Relaxed crystal structures

Ca2AsH (P4/nmm), relaxed in HSE06:
{"group": "P4/nmm", "origin": 2, "cell": {"a": 4.415, "c": 8.221}, "sites": [["Ca", "2a", 0.75, 0.25, 0], ["Ca", "2c", 0.25, 0.25, 0.3592], ["As", "2c", 0.25, 0.25, 0.7247], ["H", "2c", 0.25, 0.25, 0.0889]]}

Ca3SnH2 (Cmcm), relaxed in HSE06:
{"group": "Cmcm", "cell": {"a": 8.875, "b": 11.386, "c": 5.242}, "sites": [["Sn", "4c", 0, 0.6929, 0.25], ["Ca", "4c", 0, 0.1094, 0.25], ["Ca", "8g", 0.2969, 0.889, 0.25], ["H", "8e", 0.1516, 0, 0]]}

Ca5As3H (P63/mcm), relaxed in HSE06:
{"group": "P6_3/mcm", "cell": {"a": 8.457, "c": 6.667}, "sites": [["Ca", "4d", "1/3", "2/3", 0], ["Ca", "6g", 0.2477, 0, 0.25], ["As", "6g", 0.6096, 0, 0.25], ["H", "2b", 0, 0, 0]]}

Ca5P3H (P63/mcm), relaxed in HSE06:
{"group": "P6_3/mcm", "cell": {"a": 8.246, "c": 6.561}, "sites": [["Ca", "4d", "1/3", "2/3", 0], ["Ca", "6g", 0.2494, 0, 0.25], ["P", "6g", 0.6095, 0, 0.25], ["H", "2b", 0, 0, 0]]}

Ca5Sb3H (Pnma), relaxed in HSE06:
{"group": "Pnma", "cell": {"a": 12.462, "b": 9.592, "c": 8.32}, "sites": [["Ca", "8d", 0.0741, 0.043, 0.6945], ["Ca", "4c", 0.2285, 0.25, 0.3209], ["Ca", "4c", 0.2855, 0.25, 0.8539], ["Ca", "4c", 0.5076, 0.25, 0.4656], ["Sb", "8d", 0.1704, 0.9829, 0.0704], ["Sb", "4c", 0.9823, 0.25, 0.4207], ["H", "4c", 0.1048, 0.25, 0.804]]}

Ca5Sb3H (P63/mcm), no spin, relaxed in HSE06:
{"group": "P6_3/mcm", "cell": {"a": 8.998, "c": 6.873}, "sites": [["Ca", "4d", "1/3", "2/3", 0], ["Ca", "6g", 0.2435, 0, 0.25], ["Sb", "6g", 0.6098, 0, 0.25], ["H", "2b", 0, 0, 0]]}

Ca5As3H (P63/mcm), no spin, relaxed in HSE06:
{"group": "P6_3/mcm", "cell": {"a": 8.457, "c": 6.667}, "sites": [["Ca", "4d", "1/3", "2/3", 0], ["Ca", "6g", 0.2477, 0, 0.25], ["As", "6g", 0.6096, 0, 0.25], ["H", "2b", 0, 0, 0]]}

Ca2AsH (Cmcm), relaxed in HSE06:
{"group": "Cmcm", "cell": {"a": 4.125, "b": 12.667, "c": 6.5}, "sites": [["Ca", "4a", 0, 0, 0], ["Ca", "4c", 0, 0.7113, 0.25], ["As", "4c", 0, 0.3812, 0.25], ["H", "4c", 0, 0.1215, 0.25]]}

Ca2SbH (Cmcm), relaxed in HSE06:
{"group": "Cmcm", "cell": {"a": 4.394, "b": 13.082, "c": 6.724}, "sites": [["Ca", "4a", 0, 0, 0], ["Ca", "4c", 0, 0.6989, 0.25], ["Sb", "4c", 0, 0.3778, 0.25], ["H", "4c", 0, 0.1155, 0.25]]}

Ca3SiH2 (Cmcm), relaxed in HSE06:
{"group": "Cmcm", "cell": {"a": 8.715, "b": 11.367, "c": 4.933}, "sites": [["Si", "4c", 0, 0.7029, 0.25], ["Ca", "4c", 0, 0.1114, 0.25], ["Ca", "8g", 0.3002, 0.8816, 0.25], ["H", "8e", 0.1566, 0, 0]]}

Ca5Sb3H (I4/mcm), relaxed in HSE06:
{"group": "I4/mcm", "cell": {"a": 8.494, "c": 13.82}, "sites": [["Ca", "4c", 0, 0, 0], ["Ca", "16l", 0.1488, 0.6488, 0.1412], ["Sb", "4a", 0, 0, 0.25], ["Sb", "8h", 0.3441, 0.8441, 0], ["H", "4b", 0, 0.5, 0.25]]}

CaAuH (P4/nmm), relaxed in r2SCAN:
{"group": "P4/nmm", "origin": 2, "cell": {"a": 3.73, "c": 7.462}, "sites": [["H", "2a", 0.75, 0.25, 0], ["Ca", "2c", 0.25, 0.25, 0.1735], ["Au", "2c", 0.25, 0.25, 0.5925]]}

CaAuH (P4/nmm), relaxed in HSE06:
{"group": "P4/nmm", "origin": 2, "cell": {"a": 3.749, "c": 7.507}, "sites": [["H", "2a", 0.75, 0.25, 0], ["Ca", "2c", 0.25, 0.25, 0.1715], ["Au", "2c", 0.25, 0.25, 0.5914]]}

CaAuH (P63/mmc), relaxed in r2SCAN:
{"group": "P6_3/mmc", "cell": {"a": 3.877, "c": 8.663}, "sites": [["Au", "2a", 0, 0, 0], ["Ca", "2c", "1/3", "2/3", 0.25], ["H", "2d", "1/3", "2/3", 0.75]]}

Ca2NH (Fd-3m), relaxed in HSE06:
{"group": "Fd-3m", "origin": 2, "cell": {"a": 10.074}, "sites": [["Ca", "32e", 0.2624, 0.2624, 0.2624], ["N", "16d", 0.5, 0.5, 0.5], ["H", "16c", 0, 0, 0]]}
